Relaxed structures from a DFT study of these cases:
- N on O's site with added H near the interface of amorphous SiO2 on amorphous InGaZnO4 (model 2)
- N on O's site near the interface of amorphous SiO2 on amorphous InGaZnO4 (model 2)

They can include metastable forms and reference structures, such as a clean host or a free molecule. Learned potentials proposed many of the starting structures, and made any amorphous part.

A periodic cell (Ga20HIn20NO149Si35Zn20, charge +2), relaxed in r2SCAN:
246
Lattice="11 0 0 0 11 0 0 0 26.7144" pbc="T T T"
In 10.968 9.013 0.018
O 6.983 1.484 0.143
In 8.412 5.85 0.128
O 3.474 9.011 0.122
Zn 9.016 1.142 0.217
O 7.22 3.985 0.549
Zn 10.72 3.508 0.577
O 6.67 6.934 0.75
Zn 5.872 0.209 0.934
O 6.732 9.495 0.903
O 9.717 10.51 0.966
Ga 2.525 10.476 1.072
Zn 2.64 7.511 1.206
O 9.69 7.747 1.225
Zn 2.358 2.506 1.701
O 3.93 6.201 1.719
O 4.218 0.001 1.764
O 9.565 2.394 1.809
O 1.428 9.133 1.805
O 1.032 4.04 1.983
O 1.616 0.804 2.136
O 9.083 5.305 2.103
In 8.446 9.179 2.208
Zn 10.691 6.561 2.343
Zn 10.56 0.659 2.413
In 7.878 3.415 2.545
In 5.7 6.631 2.598
O 1.462 6.796 2.964
O 3.459 3.244 3.054
In 2.799 5.189 3.177
O 6.604 1.946 3.308
O 7.456 7.599 3.449
Ga 4.57 10.194 3.414
O 8.937 10.734 3.507
O 6.741 5.034 3.647
Ga 1.658 8.551 3.615
In 0.012 3.499 3.701
O 3.558 8.681 3.724
Ga 8.487 5.951 3.825
O 6.359 10.119 3.782
Zn 4.833 2.32 3.994
Zn 1.926 0.76 4.212
O 0.154 1.551 4.247
Ga 7.375 0.609 4.354
O 9.133 4.025 4.369
O 10.041 6.745 4.422
O 3.87 0.553 4.45
O 4.422 6.18 4.479
O 0.959 9.934 4.64
O 1.513 4.568 5.048
Zn 6.906 8.627 5.125
Zn 10.083 10.983 5.111
Ga 5.758 5.093 5.333
Ga 3.732 7.636 5.5
O 8.623 1.261 5.597
O 4.615 3.557 5.619
O 1.816 7.698 5.597
Ga 2.769 3.504 6.014
In 0.274 6.257 6.036
O 5.031 8.931 6.009
O 8.34 9.508 6.122
O 6.155 0.935 6.199
O 2.367 1.695 6.227
O 6.681 6.728 6.157
In 9.005 3.164 6.334
O 7.074 4.226 6.43
In 4.314 0.003 6.459
Ga 1.138 9.391 6.486
O 10.948 10.841 6.909
O 9.617 5.221 7.02
Zn 7.813 0.33 7.217
Zn 6.095 2.674 7.198
O 3.968 6.621 7.166
Ga 0.865 1.368 7.314
O 10.855 2.886 7.332
Ga 7.824 5.799 7.294
O 2.719 9.857 7.294
Zn 5.585 7.687 7.527
O 10.971 8.287 7.588
Ga 9.174 8.863 7.585
O 2.746 3.957 7.799
O 7.982 2.208 8.076
Ga 2.931 5.721 8.338
O 1.079 6.05 8.293
O 8.52 7.319 8.35
Zn 10.983 4.42 8.464
O 4.497 0.622 8.566
Zn 3.307 2.334 8.734
O 8.367 10.114 8.773
O 1.653 1.214 8.984
O 5.425 3.156 8.966
O 7.036 5.499 9.04
O 5.431 8.706 9.079
In 3.598 9.749 9.181
Ga 0.624 7.678 9.356
Ga 8.592 2.679 9.714
O 2.492 7.91 9.786
O 9.408 4.398 9.923
Ga 5.603 4.736 9.876
Ga 8.662 6.189 9.854
O 10.013 1.575 10.043
O 3.841 5.506 10.009
Zn 9.759 10.689 10.043
In 7.032 9.14 10.252
In 5.347 1.496 10.363
Ga 0.776 2.012 10.358
O 0.087 9.277 10.366
O 1.201 3.831 10.504
O 10.486 6.714 10.637
O 3.582 2.533 10.71
O 7.391 2.234 11.085
O 7.899 7.314 11.126
O 3.388 10.556 11.085
Ga 2.924 4.133 11.325
Ga 3.45 7.228 11.289
O 6.001 10.737 11.323
Zn 10.813 4.851 11.372
O 8.62 9.947 11.55
O 5.879 4.87 11.709
In 1.486 10.061 11.704
O 0.858 1.09 11.932
O 5.134 7.926 11.886
In 9.615 8.183 12.219
O 2.609 5.843 12.278
In 7.525 0.512 12.523
Zn 7.056 3.584 12.581
O 2.627 8.409 12.6
In 6.622 6.605 12.69
In 4.413 9.79 12.77
O 3.061 3.462 13.111
O 10.641 3.94 13.113
O 8.184 5.058 13.293
O 6.16 2.123 13.422
Zn 1.317 7.149 13.438
O 0.217 9.168 13.357
In 1.649 1.969 13.554
O 10.441 6.497 13.558
O 8.001 7.968 13.722
Si 9.719 5.044 13.823
O 2.264 10.829 13.84
O 8.861 0.804 13.967
In 3.483 5.144 14.176
O 5.652 10.759 14.17
O 5.32 6.253 14.413
Si 1.045 9.997 14.534
Si 5.631 1.303 14.717
O 0.067 0.093 15.179
O 4.133 1.702 15.218
O 2.194 6.507 15.161
Si 9.446 0.115 15.269
Si 8.137 8.234 15.311
O 1.671 2.788 15.395
O 8.444 3.569 15.582
O 4.077 8.278 15.582
O 8.867 9.631 15.587
N 9.567 4.498 15.715
Si 5.322 7.247 15.733
O 1.514 8.97 15.676
H 10.403 3.93 15.915
O 6.641 8.126 15.919
O 6.65 1.678 15.951
Si 3.098 2.59 16.087
O 8.977 7.065 16.078
Si 2.578 7.83 16.058
O 3.829 4.112 16.178
O 9.165 1.077 16.539
Si 8.051 2.218 16.544
O 5.072 6.272 16.994
Si 9.209 5.835 17.062
Si 4.551 4.833 17.491
O 2.911 2.015 17.55
O 2.591 7.617 17.636
O 7.927 5.317 17.857
O 5.762 3.92 17.988
O 8.015 2.712 18.07
O 10.395 6.114 18.1
O 0.601 0.815 18.389
Si 7.252 4.024 18.602
O 3.495 4.945 18.674
Si 1.862 1.808 18.755
O 1.259 3.228 19.23
Si 2.486 7.974 19.215
O 9.78 9.79 19.242
O 2.894 9.502 19.496
Si 10.742 0.08 19.571
O 0.989 7.558 19.634
Si 10.735 6.556 19.669
O 2.804 1.134 19.881
O 3.48 7.089 20.111
O 7.316 4.082 20.192
Si 3.654 5.497 20.209
O 9.8 1.154 20.351
O 9.561 7.431 20.366
O 0.011 5.172 20.468
Si 2.475 10.688 20.529
Si 9.184 9.002 20.584
O 0.876 10.589 20.634
Si 1.128 3.998 20.656
O 5.116 5.272 20.779
O 7.597 9.058 20.946
O 2.519 4.736 21.053
Si 6.377 4.539 21.446
Si 9.291 0.593 21.798
O 0.85 2.854 21.757
O 9.732 9.98 21.811
O 7.67 0.545 21.881
O 3.127 10.641 21.974
O 5.817 3.256 22.246
Si 7.139 10.02 22.209
O 5.548 9.877 22.291
O 7.182 5.564 22.356
O 9.953 1.491 22.958
Si 4.336 10.643 23.025
Si 0.373 2.251 23.178
O 4.885 1.1 23.448
O 9.524 5.008 23.407
O 8.767 7.438 23.375
Si 5.286 2.645 23.63
Si 8.186 5.929 23.57
O 7.756 9.752 23.692
O 1.329 1.222 24.01
O 3.922 3.371 24.182
O 0.384 3.477 24.209
O 0.88 5.997 24.26
O 3.8 9.9 24.345
Si 8.807 8.713 24.375
Si 10.704 4.898 24.486
O 6.445 2.883 24.751
O 3.168 7.327 24.775
O 10.249 9.225 24.814
O 7.522 5.699 24.992
Si 3.945 8.642 25.339
Si 2.004 6.358 25.367
O 5.531 8.326 25.426
Si 1.181 1.251 25.639
Si 3.433 3.523 25.713
O 8.108 8.25 25.794
O 2.701 4.949 25.91
O 10.195 4.91 26.047
O 10.767 1.819 26.193
O 2.363 2.342 26.242
O 1.505 10.788 26.242
Si 6.355 2.949 26.373
Si 6.676 8.268 26.535
O 1.262 7.137 26.579
O 4.737 3.19 26.672

A periodic cell (Ga20HIn20NO149Si35Zn20, charge +2), relaxed in r2SCAN:
246
Lattice="11 0 0 0 11 0 0 0 26.7144" pbc="T T T"
In 8.335 5.743 0.039
In 10.987 9.053 0.091
Zn 8.999 1.188 0.221
O 6.965 1.447 0.165
O 3.514 9.057 0.177
O 7.218 3.936 0.536
Zn 10.708 3.54 0.597
O 6.682 6.893 0.747
Zn 5.862 0.149 0.93
O 6.785 9.474 0.915
Ga 2.543 10.53 1.117
O 9.72 10.592 1.054
Zn 2.64 7.579 1.248
O 9.739 7.893 1.367
Zn 2.331 2.556 1.686
O 3.92 6.239 1.683
O 4.222 0.063 1.807
O 9.531 2.43 1.8
O 1.432 9.199 1.833
O 1.006 4.079 2.007
O 9.057 5.355 2.068
O 1.616 0.856 2.207
Zn 10.681 6.565 2.342
In 8.432 9.238 2.306
Zn 10.534 0.75 2.47
In 7.864 3.441 2.575
In 5.692 6.647 2.581
O 1.467 6.852 2.921
O 3.475 3.301 2.982
In 2.797 5.236 3.168
O 6.588 2.017 3.4
O 7.437 7.637 3.462
Ga 4.566 10.252 3.461
O 6.731 5.065 3.627
Ga 1.601 8.599 3.65
O 8.952 10.854 3.555
O 3.514 8.759 3.712
In 0.028 3.609 3.772
Ga 8.471 5.987 3.817
O 6.376 10.186 3.761
Zn 4.784 2.384 4.004
O 0.111 1.622 4.231
Zn 1.906 0.861 4.31
O 9.117 4.058 4.388
O 4.41 6.238 4.402
O 10.05 6.725 4.414
O 3.859 0.605 4.51
Ga 7.313 0.685 4.47
O 0.869 10.021 4.635
O 1.51 4.65 5.05
Zn 6.88 8.654 5.13
Zn 10.05 0.015 5.179
Ga 5.711 5.132 5.312
Ga 3.698 7.699 5.438
O 1.768 7.779 5.532
O 4.551 3.624 5.597
O 8.644 1.306 5.682
O 5.027 8.99 5.955
Ga 2.736 3.628 6.094
In 0.214 6.325 6.12
O 6.621 6.724 6.12
O 8.352 9.545 6.058
O 6.195 0.945 6.219
O 2.271 1.819 6.19
In 9.015 3.264 6.402
O 7.023 4.217 6.384
In 4.333 0.013 6.509
Ga 1.078 9.459 6.474
O 10.96 10.967 6.923
O 3.943 6.657 7.012
O 9.522 5.308 7.104
Zn 6.108 2.696 7.228
Zn 7.857 0.392 7.331
Ga 7.714 5.792 7.312
O 2.678 9.886 7.251
Ga 0.853 1.497 7.386
O 10.842 3.019 7.425
O 10.854 8.31 7.444
Zn 5.533 7.714 7.494
Ga 9.034 8.824 7.579
O 2.769 4.092 7.865
O 7.975 2.282 8.116
O 1.039 6.079 8.172
Ga 2.936 5.941 8.346
O 8.189 7.39 8.358
O 4.41 0.618 8.561
Zn 0.014 4.479 8.708
Zn 3.34 2.496 8.83
O 8.341 10.115 8.767
O 1.67 1.438 9.038
O 5.354 3.063 8.963
O 7.154 5.235 9.046
O 5.389 8.741 9.029
Ga 0.633 7.799 9.231
In 3.508 9.704 9.168
O 2.546 7.738 9.532
Ga 8.566 2.677 9.806
O 4.119 5.729 9.795
Ga 8.685 6.149 9.813
Ga 5.621 4.645 9.9
O 0.461 9.561 10.013
Zn 9.783 10.555 10.04
O 9.947 1.492 10.089
O 9.45 4.36 10.14
O 10.315 7.028 10.253
In 6.985 8.908 10.31
In 5.243 1.311 10.432
Ga 0.673 1.979 10.47
O 3.668 2.645 10.8
O 1.017 3.812 10.752
O 3.462 10.598 11.043
O 7.308 2.113 11.069
Ga 3.675 7.071 11.114
O 7.856 7.092 11.177
O 6.051 10.59 11.299
O 8.683 9.712 11.517
Ga 2.707 3.928 11.612
O 5.872 4.72 11.724
In 1.534 10.102 11.715
O 5.282 7.852 11.838
Zn 10.544 4.634 11.885
O 0.882 1.09 12.045
O 2.947 5.685 12.222
In 9.622 7.925 12.258
O 2.686 8.264 12.255
In 7.557 0.354 12.468
Zn 6.895 3.364 12.637
O 10.771 6.264 12.842
In 6.658 6.383 12.768
In 4.361 9.631 12.755
Zn 1.46 7.035 13.147
O 0.272 9.034 13.262
O 6.112 1.838 13.447
O 2.566 3.394 13.367
O 10.325 3.418 13.537
O 8.071 4.697 13.465
O 8.948 0.741 13.825
O 8.149 7.534 13.831
O 2.393 10.485 13.771
In 0.945 2.055 13.856
O 5.597 10.48 14.158
In 3.431 5.037 14.257
O 5.24 6.186 14.381
Si 9.172 4.072 14.52
Si 1.093 9.833 14.457
Si 5.572 0.999 14.74
O 0.127 0.054 14.958
O 2.099 6.455 15.079
Si 9.483 10.986 15.12
O 4.109 1.509 15.226
Si 8.122 8.102 15.35
O 8.915 9.496 15.285
O 8.293 3.067 15.439
H 10.88 5.401 15.394
O 3.968 8.197 15.554
O 1.612 2.502 15.689
N 9.973 5.059 15.702
Si 5.254 7.213 15.677
O 6.546 8.141 15.749
O 1.382 8.879 15.715
O 6.577 1.18 16.007
Si 2.472 7.739 16.04
Si 3.126 2.4 16.137
O 3.855 3.966 16.143
O 9.16 0.792 16.468
Si 7.964 1.872 16.483
O 8.808 7.256 16.526
O 5.053 6.211 16.929
Si 9.379 5.868 17.119
Si 4.622 4.734 17.422
O 2.508 7.524 17.621
O 3.108 1.939 17.666
O 5.892 3.884 17.851
O 8.21 5.041 17.853
O 7.944 2.412 17.998
O 10.502 6.23 18.217
O 0.701 0.792 18.433
Si 7.374 3.825 18.51
O 3.601 4.828 18.639
Si 1.977 1.774 18.807
Si 2.554 7.93 19.196
O 1.37 3.196 19.274
O 9.828 9.784 19.306
O 2.964 9.468 19.453
Si 10.819 0.061 19.599
Si 10.836 6.575 19.775
O 1.117 7.548 19.802
O 2.861 1.087 19.982
O 3.639 7.049 19.983
O 7.357 3.877 20.117
Si 3.779 5.458 20.135
O 9.896 1.147 20.395
O 0.11 5.162 20.536
O 9.681 7.445 20.52
Si 2.532 10.607 20.537
Si 1.245 4.004 20.673
O 5.246 5.245 20.698
Si 9.268 9.006 20.663
O 0.935 10.512 20.652
O 2.644 4.751 21.032
O 7.676 9.061 21.024
Si 6.482 4.467 21.353
Si 9.369 0.61 21.841
O 0.979 2.882 21.809
O 9.8 9.999 21.894
O 7.748 0.555 21.962
O 3.166 10.472 21.99
O 7.344 5.506 22.213
O 5.859 3.281 22.257
Si 7.214 10.028 22.272
O 5.625 9.89 22.366
O 10.021 1.543 22.984
Si 4.365 10.63 23.035
Si 0.45 2.284 23.2
O 4.82 1.137 23.378
O 9.598 4.982 23.404
O 8.829 7.408 23.401
Si 8.243 5.886 23.495
Si 5.278 2.656 23.606
O 7.804 9.726 23.768
O 1.371 1.229 24.05
O 3.932 3.402 24.193
O 0.47 3.498 24.26
O 0.908 6.037 24.298
Si 8.85 8.67 24.413
O 3.862 9.953 24.413
Si 10.757 4.91 24.498
O 6.429 2.815 24.756
O 3.189 7.374 24.832
O 7.498 5.624 24.881
O 10.271 9.22 24.892
Si 2.025 6.398 25.408
Si 3.982 8.681 25.385
O 5.565 8.341 25.468
Si 1.188 1.283 25.667
Si 3.441 3.551 25.72
O 8.158 8.142 25.823
O 2.719 4.981 25.937
O 10.199 4.93 26.05
O 10.767 1.841 26.22
O 2.359 2.381 26.276
O 1.51 10.83 26.303
Si 6.335 2.901 26.369
O 1.271 7.173 26.619
Si 6.723 8.241 26.555
O 4.734 3.19 26.682

A periodic cell (Ga20HIn20NO149Si35Zn20, charge +1, net moment 1 μB), relaxed in r2SCAN:
246
Lattice="11 0 0 0 11 0 0 0 26.7144" pbc="T T T"
In 8.356 5.766 0.059
In 10.98 9.062 0.095
Zn 8.999 1.199 0.229
O 6.961 1.46 0.154
O 3.513 9.086 0.163
O 7.225 3.952 0.535
Zn 10.714 3.549 0.605
O 6.692 6.907 0.744
Zn 5.865 0.162 0.931
O 6.782 9.485 0.917
O 9.701 10.593 1.041
Ga 2.538 10.548 1.117
Zn 2.65 7.59 1.238
O 9.734 7.877 1.352
Zn 2.349 2.583 1.696
O 3.94 6.261 1.685
O 4.224 0.076 1.802
O 9.533 2.438 1.79
O 1.426 9.214 1.828
O 1.008 4.1 2.008
O 9.058 5.355 2.079
O 1.626 0.883 2.186
Zn 10.692 6.571 2.347
In 8.451 9.25 2.296
Zn 10.574 0.778 2.439
In 7.881 3.456 2.58
In 5.706 6.667 2.584
O 1.473 6.86 2.934
O 3.495 3.337 2.984
In 2.817 5.266 3.176
O 6.601 2.034 3.401
O 7.451 7.656 3.463
Ga 4.567 10.275 3.458
O 6.742 5.083 3.636
Ga 1.597 8.61 3.64
O 8.957 10.873 3.564
O 3.507 8.791 3.72
In 0.051 3.632 3.784
Ga 8.479 6.001 3.825
O 6.377 10.2 3.752
Zn 4.801 2.42 4.007
Zn 1.922 0.88 4.282
O 0.141 1.657 4.257
O 9.133 4.068 4.396
O 4.425 6.273 4.407
O 10.056 6.739 4.422
O 3.871 0.636 4.5
Ga 7.315 0.691 4.468
O 0.855 10.034 4.625
Zn 10.088 0.075 5.148
O 1.526 4.667 5.069
Zn 6.88 8.675 5.129
Ga 5.72 5.156 5.319
Ga 3.702 7.733 5.441
O 1.77 7.804 5.535
O 4.564 3.654 5.603
O 8.66 1.312 5.676
O 5.029 9.024 5.959
Ga 2.753 3.645 6.114
In 0.227 6.338 6.122
O 6.629 6.74 6.126
O 8.331 9.567 6.078
O 6.211 0.967 6.214
O 2.329 1.828 6.233
In 9.04 3.28 6.41
O 7.041 4.231 6.384
In 4.319 0.064 6.504
Ga 1.077 9.478 6.468
O 10.965 10.996 6.906
O 3.95 6.688 7.01
O 9.536 5.324 7.108
Zn 6.132 2.714 7.242
O 2.675 9.909 7.247
Zn 7.861 0.39 7.328
Ga 7.725 5.804 7.316
Ga 0.881 1.51 7.39
O 10.873 3.037 7.427
O 10.856 8.334 7.444
Zn 5.545 7.741 7.492
Ga 9.033 8.836 7.581
O 2.782 4.123 7.881
O 8.013 2.286 8.106
O 1.051 6.104 8.172
Ga 2.952 5.969 8.348
O 8.189 7.403 8.36
O 4.426 0.626 8.556
Zn 0.054 4.488 8.722
Zn 3.34 2.514 8.839
O 8.353 10.125 8.78
O 5.382 3.069 8.975
O 5.399 8.746 9.042
O 1.673 1.437 9.052
O 7.178 5.237 9.051
Ga 0.644 7.819 9.227
In 3.521 9.721 9.159
O 2.56 7.754 9.528
Ga 8.586 2.693 9.8
O 4.156 5.762 9.784
Ga 8.705 6.162 9.81
Ga 5.639 4.651 9.902
O 0.482 9.581 10.014
Zn 9.799 10.562 10.044
O 9.954 1.5 10.114
O 9.473 4.374 10.139
O 10.323 7.054 10.241
In 6.998 8.916 10.32
In 5.254 1.333 10.423
Ga 0.683 1.988 10.481
O 3.674 2.653 10.811
O 1.028 3.825 10.755
O 3.481 10.613 11.037
O 7.328 2.132 11.065
Ga 3.706 7.088 11.108
O 7.875 7.098 11.181
O 6.069 10.613 11.299
O 8.7 9.719 11.525
Ga 2.719 3.934 11.619
O 5.878 4.734 11.728
In 1.556 10.121 11.716
O 5.312 7.868 11.843
Zn 10.555 4.656 11.893
O 0.902 1.107 12.06
O 2.973 5.697 12.21
O 2.713 8.279 12.247
In 9.644 7.927 12.26
In 7.591 0.38 12.448
Zn 6.908 3.377 12.635
In 4.386 9.649 12.745
In 6.685 6.388 12.774
O 10.792 6.278 12.85
Zn 1.478 7.049 13.12
O 0.293 9.055 13.261
O 6.14 1.84 13.447
O 2.558 3.425 13.382
O 10.314 3.429 13.534
O 8.076 4.712 13.46
O 8.97 0.754 13.822
O 8.171 7.545 13.845
O 2.42 10.492 13.773
In 0.935 2.09 13.865
In 3.444 5.065 14.249
O 5.604 10.483 14.168
O 5.254 6.209 14.384
Si 9.175 4.098 14.531
Si 1.115 9.851 14.455
Si 5.595 1.003 14.738
O 0.146 0.069 14.961
Si 9.502 0.003 15.119
O 2.122 6.482 15.073
O 4.136 1.532 15.222
H 10.803 5.52 15.319
O 8.928 9.517 15.296
O 8.278 3.086 15.433
Si 8.144 8.117 15.363
O 3.988 8.221 15.568
O 1.628 2.487 15.7
N 9.975 5.07 15.702
Si 5.271 7.234 15.68
O 1.4 8.902 15.722
O 6.565 8.158 15.758
O 6.595 1.177 16.013
Si 2.489 7.76 16.036
Si 3.147 2.414 16.129
O 3.867 3.985 16.139
O 9.183 0.821 16.463
Si 7.975 1.89 16.476
O 8.823 7.291 16.557
O 5.07 6.228 16.931
Si 9.394 5.879 17.103
Si 4.636 4.75 17.415
O 2.52 7.535 17.619
O 3.139 1.962 17.665
O 5.903 3.901 17.853
O 8.225 5.06 17.859
O 7.954 2.426 17.996
O 10.518 6.238 18.212
O 0.725 0.808 18.422
Si 7.389 3.843 18.505
O 3.616 4.845 18.636
Si 2 1.793 18.796
Si 2.565 7.944 19.19
O 1.387 3.211 19.269
O 9.848 9.801 19.292
O 2.979 9.482 19.446
Si 10.839 0.079 19.585
Si 10.848 6.588 19.762
O 1.129 7.564 19.8
O 2.88 1.103 19.973
O 3.65 7.065 19.983
O 7.368 3.893 20.115
Si 3.793 5.473 20.131
O 9.914 1.165 20.379
O 0.127 5.178 20.533
O 9.695 7.461 20.509
Si 2.549 10.624 20.526
Si 9.285 9.023 20.648
O 0.952 10.53 20.642
Si 1.259 4.019 20.668
O 5.26 5.263 20.698
O 2.66 4.764 21.028
O 7.693 9.08 21.006
Si 6.492 4.479 21.352
Si 9.384 0.628 21.824
O 0.993 2.896 21.803
O 7.763 0.573 21.94
O 9.816 10.018 21.878
O 3.185 10.491 21.978
O 5.863 3.29 22.248
O 7.347 5.511 22.225
O 5.642 9.907 22.349
Si 7.232 10.045 22.257
O 10.031 1.563 22.968
Si 4.382 10.643 23.026
Si 0.461 2.3 23.195
O 4.839 1.148 23.375
O 9.607 5 23.404
O 8.825 7.424 23.393
Si 8.25 5.9 23.505
Si 5.288 2.671 23.604
O 7.824 9.75 23.75
O 1.376 1.243 24.043
O 3.938 3.412 24.184
O 0.479 3.515 24.251
O 0.916 6.051 24.291
Si 8.859 8.686 24.408
O 3.875 9.961 24.395
Si 10.765 4.925 24.5
O 6.438 2.838 24.751
O 3.194 7.391 24.823
O 7.518 5.643 24.896
O 10.284 9.22 24.883
Si 2.033 6.414 25.404
Si 3.986 8.698 25.383
O 5.567 8.352 25.465
Si 1.19 1.296 25.665
Si 3.445 3.563 25.713
O 8.156 8.173 25.814
O 2.731 4.996 25.924
O 10.212 4.941 26.05
O 10.768 1.856 26.209
O 2.364 2.397 26.264
O 1.51 10.843 26.293
Si 6.342 2.92 26.368
O 1.279 7.183 26.613
Si 6.726 8.256 26.554
O 4.74 3.206 26.672

A periodic cell (Ga20HIn20NO149Si35Zn20, charge +1, net moment 1 μB), relaxed in r2SCAN:
246
Lattice="11 0 0 0 11 0 0 0 26.7144" pbc="T T T"
In 10.966 9.051 0.036
In 8.387 5.877 0.122
O 3.452 9.104 0.067
Zn 9.002 1.189 0.24
O 6.968 1.517 0.186
Zn 10.698 3.553 0.623
O 7.199 4.027 0.584
O 6.624 6.964 0.72
O 6.752 9.534 0.899
Zn 5.86 0.228 0.96
O 9.72 10.558 0.979
Ga 2.509 10.536 1.087
Zn 2.656 7.594 1.214
O 9.688 7.803 1.248
Zn 2.332 2.557 1.74
O 3.923 6.269 1.716
O 4.202 0.045 1.78
O 9.531 2.431 1.811
O 1.439 9.177 1.816
O 1.004 4.084 2.028
O 9.065 5.356 2.106
O 1.601 0.852 2.163
In 8.455 9.246 2.23
Zn 10.546 0.73 2.443
Zn 10.684 6.6 2.353
In 7.874 3.463 2.584
In 5.696 6.679 2.597
O 3.493 3.325 3.009
O 1.457 6.844 2.963
In 2.803 5.252 3.192
O 6.593 2.017 3.371
O 7.45 7.658 3.435
Ga 4.554 10.261 3.442
O 8.929 10.816 3.526
Ga 1.656 8.594 3.639
O 6.735 5.09 3.655
O 3.556 8.741 3.718
In 0.035 3.591 3.793
Ga 8.477 6.01 3.837
O 6.35 10.197 3.775
Zn 4.806 2.393 4.025
Zn 1.911 0.827 4.258
O 0.147 1.625 4.265
Ga 7.363 0.671 4.406
O 9.129 4.091 4.402
O 10.043 6.779 4.427
O 3.856 0.617 4.488
O 4.417 6.24 4.464
O 0.933 10 4.636
Zn 10.071 0.067 5.146
O 1.529 4.639 5.086
Zn 6.889 8.69 5.104
Ga 5.732 5.14 5.34
Ga 3.729 7.686 5.507
O 8.618 1.343 5.638
O 4.578 3.625 5.626
O 1.827 7.764 5.569
O 5.03 8.989 5.991
Ga 2.76 3.597 6.117
In 0.265 6.344 6.076
O 6.673 6.764 6.123
O 8.326 9.572 6.075
O 6.164 0.971 6.261
O 2.354 1.78 6.272
In 8.99 3.257 6.385
O 7.032 4.256 6.44
In 4.305 0.046 6.496
Ga 1.108 9.481 6.475
O 10.973 10.958 6.937
O 9.563 5.348 7.09
O 4.011 6.646 7.148
Zn 7.858 0.422 7.278
Zn 6.115 2.703 7.256
O 10.859 3.042 7.336
Ga 7.769 5.852 7.313
O 2.709 9.852 7.288
Ga 0.85 1.506 7.371
O 10.901 8.303 7.434
Zn 5.609 7.758 7.506
Ga 9.104 8.869 7.54
O 2.791 4.048 7.896
O 8.046 2.31 8.141
O 1.074 6.094 8.199
Ga 2.95 5.854 8.4
O 8.272 7.458 8.399
O 4.418 0.584 8.585
Zn 10.893 4.545 8.561
O 8.465 10.189 8.741
Zn 3.325 2.382 8.831
O 5.342 3.054 9.012
O 7.174 5.354 9.038
O 1.584 1.49 9.055
O 5.498 8.765 9.062
Ga 0.684 7.78 9.227
In 3.581 9.657 9.175
O 2.641 7.668 9.633
Ga 8.614 2.724 9.831
Ga 5.719 4.635 9.858
Ga 8.744 6.205 9.868
O 0.641 9.576 9.932
Zn 9.995 10.631 9.909
O 3.937 5.402 10.041
O 9.531 4.417 10.089
In 7.205 8.995 10.201
O 9.984 1.558 10.288
O 10.381 7.086 10.314
In 5.345 1.26 10.386
Ga 0.737 2.109 10.55
O 3.572 2.378 10.915
O 7.299 2.112 11.016
O 1.211 3.853 11.033
O 3.575 10.563 11.074
Ga 3.568 7.091 11.246
O 7.918 7.183 11.225
Ga 3.094 4.157 11.369
O 8.906 9.807 11.428
O 6.228 10.553 11.356
O 6.121 4.796 11.617
In 1.6 10.096 11.711
O 5.255 7.719 11.8
O 1.115 1.125 12.028
Zn 10.686 4.681 12.025
In 7.872 0.529 12.307
O 2.741 5.777 12.344
In 9.675 8.016 12.297
O 2.736 8.376 12.418
In 4.618 9.561 12.63
In 6.694 6.418 12.814
Zn 6.178 3.421 12.904
O 4.046 3.587 13.03
O 10.751 6.359 13
In 2.687 1.838 13.159
O 9.778 3.519 13.299
Zn 1.427 7.184 13.31
O 0.339 9.203 13.291
O 6.235 1.64 13.475
O 8.169 7.595 13.868
O 2.373 10.79 13.855
O 7.47 4.675 13.996
O 8.566 0.144 14.118
In 3.45 5.146 14.272
O 5.363 10.364 14.321
O 5.202 6.427 14.411
Si 8.831 3.948 14.498
Si 1.084 10.057 14.518
Si 5.591 0.876 14.761
O 2.129 3.219 14.772
O 4.115 1.602 15.083
O 0.018 0.068 15.162
H 10.778 5.233 15.217
O 2.159 6.556 15.167
Si 8.163 7.985 15.438
Si 9.446 10.72 15.359
O 8.398 2.835 15.6
N 9.901 4.941 15.659
O 1.492 9.021 15.69
O 9.249 9.134 15.683
Si 5.3 7.358 15.757
O 4.021 8.334 15.783
O 6.617 8.268 15.836
Si 3.186 2.693 15.871
O 6.431 1.139 16.119
Si 2.508 7.858 16.11
O 4.115 4.05 16.174
O 8.537 6.804 16.493
Si 7.882 1.674 16.611
O 8.954 0.489 16.687
O 5.18 6.323 17.006
O 2.532 2.108 17.179
Si 9.429 5.7 17.221
Si 4.799 4.835 17.463
O 2.421 7.583 17.687
O 6.089 4.044 17.921
O 7.808 2.198 18.138
O 8.598 4.687 18.116
O 10.564 6.329 18.17
O 0.483 0.857 18.308
Si 1.767 1.839 18.563
O 3.699 4.808 18.621
Si 7.468 3.67 18.666
O 1.257 3.233 19.196
Si 2.55 7.948 19.259
O 9.817 9.784 19.287
Si 10.738 0.112 19.549
O 2.856 1.114 19.52
O 3.002 9.468 19.53
Si 10.841 6.614 19.776
O 1.118 7.583 19.899
O 3.638 7.019 19.991
Si 3.79 5.427 20.129
O 7.361 3.762 20.26
O 9.813 1.177 20.36
Si 2.556 10.771 20.387
O 0.079 5.178 20.502
O 9.646 7.456 20.48
O 0.957 10.687 20.549
Si 1.197 3.998 20.628
Si 9.247 9.023 20.645
O 5.237 5.193 20.738
O 2.615 4.713 20.963
O 7.656 9.086 20.991
Si 6.439 4.396 21.44
Si 9.334 0.63 21.818
O 0.949 2.864 21.754
O 9.807 10.027 21.848
O 3.237 10.913 21.824
O 7.714 0.574 21.924
Si 7.167 10.053 22.232
O 5.778 3.196 22.289
O 7.263 5.438 22.322
O 5.572 9.933 22.275
O 9.997 1.56 22.952
Si 4.335 10.692 22.977
Si 0.431 2.292 23.175
O 9.576 5.022 23.417
O 8.727 7.427 23.362
O 4.9 1.075 23.593
Si 8.205 5.894 23.554
Si 5.273 2.636 23.697
O 7.773 9.761 23.713
O 1.346 1.247 24.032
O 3.905 3.372 24.224
O 0.45 3.519 24.208
O 3.696 9.834 24.18
O 0.904 6.035 24.289
Si 8.804 8.69 24.377
Si 10.74 4.923 24.508
O 6.438 2.918 24.798
O 3.214 7.31 24.815
O 10.252 9.179 24.82
O 7.53 5.67 24.974
Si 3.929 8.691 25.297
Si 2.021 6.382 25.405
O 5.533 8.458 25.408
Si 1.158 1.295 25.659
Si 3.419 3.539 25.755
O 8.097 8.227 25.791
O 2.689 4.964 25.955
O 10.202 4.938 26.059
O 10.743 1.877 26.191
O 2.345 2.365 26.279
O 1.464 10.831 26.266
Si 6.341 2.981 26.418
Si 6.664 8.313 26.528
O 1.275 7.181 26.599
O 4.723 3.21 26.71
